Relaxed structures from a DFT study of gaseous Mo(C4H6); name: (butadiene)molybdenum

They can include metastable forms and fragments. An ion may have rearranged or come apart. Learned potentials proposed many of the starting structures.

The neutral form of Mo(C4H6) (4 C, 6 H and 1 Mo atoms, triplet), relaxed in ωB97X-D3(BJ):
11
pbc="F F F"
Mo 1.267 0.088 0.905
C 0.375 1.388 -0.533
C -0.628 0.766 0.315
C -0.644 -0.662 0.478
C 0.342 -1.48 -0.207
H 0.446 2.47 -0.439
H 0.521 1.048 -1.558
H -1.267 1.363 0.958
H -1.295 -1.085 1.237
H 0.389 -2.515 0.127
H 0.493 -1.381 -1.282

The cation of Mo(C4H6) (4 C, 6 H and 1 Mo atoms, charge +1, quartet), relaxed in ωB97X-D3(BJ):
11
pbc="F F F"
Mo 1.408 0.071 0.794
C 0.33 1.392 -0.518
C -0.651 0.75 0.299
C -0.669 -0.648 0.455
C 0.293 -1.48 -0.197
H 0.405 2.472 -0.44
H 0.542 1.005 -1.515
H -1.24 1.339 0.996
H -1.272 -1.055 1.262
H 0.342 -2.517 0.118
H 0.512 -1.329 -1.254

The anion of Mo(C4H6) (4 C, 6 H and 1 Mo atoms, charge -1, sextet), relaxed in ωB97X-D3(BJ):
11
pbc="F F F"
Mo 1.497 0.076 0.918
C 0.336 1.45 -0.514
C -0.624 0.747 0.285
C -0.646 -0.647 0.44
C 0.291 -1.536 -0.183
H 0.288 2.535 -0.5
H 0.611 1.039 -1.486
H -1.25 1.321 0.966
H -1.287 -1.038 1.227
H 0.211 -2.589 0.069
H 0.572 -1.358 -1.221
